Relaxed crystal structures

TaFe2As3 (P63/mmc), relaxed in r2SCAN+rVV10:
{"group": "P6_3/mmc", "cell": {"a": 3.613, "c": 16.785}, "sites": [["Ta", "2a", 0, 0, 0], ["Fe", "4e", 0, 0, 0.176], ["As", "2c", "1/3", "2/3", 0.25], ["As", "4f", "1/3", "2/3", 0.5953]]}

TaFe2As3 (P-6m2), relaxed in r2SCAN+rVV10:
{"group": "P-6m2", "cell": {"a": 3.593, "c": 8.444}, "sites": [["Ta", "1a", 0, 0, 0], ["Fe", "2g", 0, 0, 0.3531], ["As", "2h", "1/3", "2/3", 0.1905], ["As", "1f", "2/3", "1/3", 0.5]]}

TaFe2As3 (Pnma), relaxed in r2SCAN+rVV10:
{"group": "Pnma", "cell": {"a": 6.296, "b": 3.385, "c": 17.575}, "sites": [["Ta", "4c", 0.1849, 0.25, 0.1752], ["Fe", "4c", 0.3106, 0.25, -0.0046], ["Fe", "4c", 0.8014, 0.75, 0.1491], ["As", "4c", 0.5668, 0.25, 0.0962], ["As", "4c", 0.0947, 0.75, 0.0648], ["As", "4c", -0.0159, 0.75, 0.2709]]}

TaFeAs2 (Pnma), relaxed in r2SCAN+rVV10:
{"group": "Pnma", "cell": {"a": 6.323, "b": 3.387, "c": 12.083}, "sites": [["Ta", "4c", 0.1778, 0.25, 0.1441], ["Fe", "4c", 0.4498, 0.25, 0.9271], ["As", "4c", 0.1167, 0.25, 0.7714], ["As", "4c", 0.8123, 0.25, 0.022]]}

TaFe2As3 (C2/m), relaxed in r2SCAN+rVV10:
{"group": "C2/m", "cell": {"a": 13.581, "b": 3.413, "c": 8.312, "beta": 103.03}, "sites": [["Ta", "4i", 0.1146, 0, 0.0811], ["Fe", "4i", 0.3065, 0, 0.3806], ["Fe", "4i", 0.9413, 0, 0.3531], ["As", "4i", 0.476, 0, 0.1561], ["As", "4i", 0.7706, 0, 0.1498], ["As", "4i", 0.134, 0, 0.4121]]}

TaFe2As3 (Pmn21), relaxed in r2SCAN+rVV10:
{"group": "Pmn2_1", "cell": {"a": 3.363, "b": 53.87, "c": 5.983}, "sites": [["Ta", "2a", 0, 0.3399, 0.2636], ["Ta", "2a", 0, 0.4041, 0.2567], ["Ta", "2a", 0, 0.4681, 0.258], ["Ta", "2a", 0, 0.5319, 0.2578], ["Ta", "2a", 0, 0.5958, 0.2585], ["Ta", "2a", 0, 0.66, 0.25], ["Fe", "2a", 0, 0.0261, 0.2976], ["Fe", "2a", 0, 0.0772, 0.2035], ["Fe", "2a", 0, 0.1284, 0.2975], ["Fe", "2a", 0, 0.1796, 0.203], ["Fe", "2a", 0, 0.2308, 0.3007], ["Fe", "2a", 0, 0.2816, 0.204], ["Fe", "2a", 0, 0.9749, 0.2035], ["Fe", "2a", 0, 0.9238, 0.2977], ["Fe", "2a", 0, 0.8727, 0.2033], ["Fe", "2a", 0, 0.8216, 0.2982], ["Fe", "2a", 0, 0.7707, 0.2063], ["Fe", "2a", 0, 0.7184, 0.2887], ["As", "2a", 0, 0.6896, 0.5844], ["As", "2a", 0, 0.74, 0.9265], ["As", "2a", 0, 0.7907, 0.5751], ["As", "2a", 0, 0.8419, 0.9247], ["As", "2a", 0, 0.8931, 0.5765], ["As", "2a", 0, 0.9442, 0.9246], ["As", "2a", 0, 0.9954, 0.5766], ["As", "2a", 0, 0.0465, 0.9246], ["As", "2a", 0, 0.0977, 0.5765], ["As", "2a", 0, 0.1488, 0.9245], ["As", "2a", 0, 0.1999, 0.578], ["As", "2a", 0, 0.2513, 0.917], ["As", "2a", 0, 0.3077, 0.59], ["As", "2a", 0, 0.3727, 0.588], ["As", "2a", 0, 0.4361, 0.5883], ["As", "2a", 0, 0.5, 0.5885], ["As", "2a", 0, 0.5638, 0.5886], ["As", "2a", 0, 0.6278, 0.5878]]}

TaFe2As3 (Amm2), relaxed in r2SCAN+rVV10:
{"group": "Amm2", "cell": {"a": 8.447, "b": 3.541, "c": 6.311}, "sites": [["Ta", "2a", 0, 0, 0], ["Fe", "4c", 0.3532, 0, 0.0042], ["As", "2b", 0.5, 0, 0.6791], ["As", "4c", 0.1904, 0, 0.331]]}

TaFe2As3 (P63/mcm), relaxed in r2SCAN+rVV10:
{"group": "P6_3/mcm", "cell": {"a": 6.195, "c": 5.87}, "sites": [["Ta", "2b", 0, 0, 0], ["Fe", "4d", "1/3", "2/3", 0], ["As", "6g", 0.3496, 0, 0.25]]}

TaFe2As3 (I4/mmm), relaxed in r2SCAN+rVV10:
{"group": "I4/mmm", "cell": {"a": 3.702, "c": 29.05}, "sites": [["Ta", "4e", 0, 0, 0.1819], ["Fe", "8g", 0, 0.5, 0.0952], ["As", "4d", 0, 0.5, 0.25], ["As", "4e", 0, 0, 0.0422], ["As", "4e", 0, 0, 0.3484]]}

FeAs (I4/mmm), relaxed in r2SCAN+rVV10:
{"group": "I4/mmm", "cell": {"a": 3.734, "c": 10.768}, "sites": [["Fe", "4d", 0, 0.5, 0.25], ["As", "4e", 0, 0, 0.3854]]}

TaFe2As3 (P-6m2), relaxed in r2SCAN+rVV10:
{"group": "P-6m2", "cell": {"a": 3.608, "c": 8.763}, "sites": [["Ta", "1e", "2/3", "1/3", 0], ["Fe", "2g", 0, 0, 0.3503], ["As", "2h", "1/3", "2/3", 0.1831], ["As", "1f", "2/3", "1/3", 0.5]]}

TaFe2As3 (P21/m), relaxed in r2SCAN+rVV10:
{"group": "P2_1/m", "cell": {"a": 6.044, "b": 3.423, "c": 17.828, "beta": 90.16}, "sites": [["Ta", "2e", 0.2368, 0.25, 0.3261], ["Ta", "2e", 0.2375, 0.25, 0.6728], ["Fe", "2e", 0.2028, 0.25, 0.003], ["Fe", "2e", 0.2911, 0.25, 0.1537], ["Fe", "2e", 0.2849, 0.25, 0.8483], ["Fe", "2e", 0.2744, 0.25, 0.4995], ["As", "2e", 0.5809, 0.25, 0.0642], ["As", "2e", 0.9141, 0.25, 0.2274], ["As", "2e", 0.9186, 0.25, 0.4257], ["As", "2e", 0.5815, 0.25, 0.5834], ["As", "2e", 0.5778, 0.25, 0.7618], ["As", "2e", 0.9246, 0.25, 0.9101]]}

TaFe2As3 (Pmn21), relaxed in r2SCAN+rVV10:
{"group": "Pmn2_1", "cell": {"a": 3.368, "b": 35.859, "c": 6.004}, "sites": [["Ta", "2a", 0, 0.048, 0], ["Ta", "2a", 0, 0.144, 0.0053], ["Ta", "2a", 0, 0.8557, 0.9941], ["Ta", "2a", 0, 0.9521, 0.0012], ["Fe", "2a", 0, 0.231, 0.9631], ["Fe", "2a", 0, 0.3076, 0.044], ["Fe", "2a", 0, 0.3842, 0.9513], ["Fe", "2a", 0, 0.4609, 0.0449], ["Fe", "2a", 0, 0.5376, 0.9513], ["Fe", "2a", 0, 0.6143, 0.0448], ["Fe", "2a", 0, 0.691, 0.9541], ["Fe", "2a", 0, 0.7686, 0.0285], ["As", "2a", 0, 0, 0.3312], ["As", "2a", 0, 0.0954, 0.3315], ["As", "2a", 0, 0.1931, 0.3306], ["As", "2a", 0, 0.2758, 0.6694], ["As", "2a", 0, 0.3535, 0.3246], ["As", "2a", 0, 0.4302, 0.6721], ["As", "2a", 0, 0.5069, 0.324], ["As", "2a", 0, 0.5836, 0.6722], ["As", "2a", 0, 0.6603, 0.3234], ["As", "2a", 0, 0.7364, 0.6735], ["As", "2a", 0, 0.8113, 0.329], ["As", "2a", 0, 0.9041, 0.3301]]}

TaFeAs2 (Pnma), relaxed in r2SCAN+rVV10:
{"group": "Pnma", "cell": {"a": 5.8, "b": 3.442, "c": 12.51}, "sites": [["Ta", "4c", 0.4973, 0.25, 0.3284], ["Fe", "4c", 0.9805, 0.25, 0.4185], ["As", "4c", 0.309, 0.25, 0.5365], ["As", "4c", 0.1579, 0.75, 0.3086]]}

TaFe2As3 (Pmc21), relaxed in r2SCAN+rVV10:
{"group": "Pmc2_1", "cell": {"a": 3.401, "b": 56.457, "c": 5.678}, "sites": [["Ta", "2a", 0, 0.0154, 0.0037], ["Ta", "2a", 0, 0.0463, 0.5034], ["Ta", "2a", 0, 0.0769, 0.004], ["Ta", "2a", 0, 0.1081, 0.503], ["Ta", "2a", 0, 0.1382, 0.0038], ["Ta", "2a", 0, 0.1712, 0.4986], ["Fe", "2a", 0, 0.1921, 0.0104], ["Fe", "2b", 0.5, 0.2304, 0.9831], ["Fe", "2b", 0.5, 0.2418, 0.4838], ["Fe", "2a", 0, 0.2845, 0.496], ["Fe", "2a", 0, 0.2939, 0.9953], ["Fe", "2b", 0.5, 0.337, 0.9857], ["Fe", "2b", 0.5, 0.3468, 0.4857], ["Fe", "2a", 0, 0.3897, 0.496], ["Fe", "2a", 0, 0.3995, 0.996], ["Fe", "2b", 0.5, 0.4424, 0.9859], ["Fe", "2b", 0.5, 0.4522, 0.4859], ["Fe", "2a", 0, 0.4951, 0.4961], ["As", "2b", 0.5, 0.0155, 0.3441], ["As", "2b", 0.5, 0.0461, 0.8438], ["As", "2b", 0.5, 0.0772, 0.3442], ["As", "2b", 0.5, 0.1076, 0.8432], ["As", "2b", 0.5, 0.1394, 0.3453], ["As", "2b", 0.5, 0.1681, 0.8397], ["As", "2b", 0.5, 0.2012, 0.2975], ["As", "2a", 0, 0.2181, 0.6822], ["As", "2a", 0, 0.2549, 0.2001], ["As", "2b", 0.5, 0.271, 0.7824], ["As", "2b", 0.5, 0.3074, 0.2829], ["As", "2a", 0, 0.3238, 0.6991], ["As", "2a", 0, 0.3601, 0.1989], ["As", "2b", 0.5, 0.3765, 0.7827], ["As", "2b", 0.5, 0.4128, 0.2829], ["As", "2a", 0, 0.4291, 0.699], ["As", "2a", 0, 0.4655, 0.199], ["As", "2b", 0.5, 0.4818, 0.783]]}
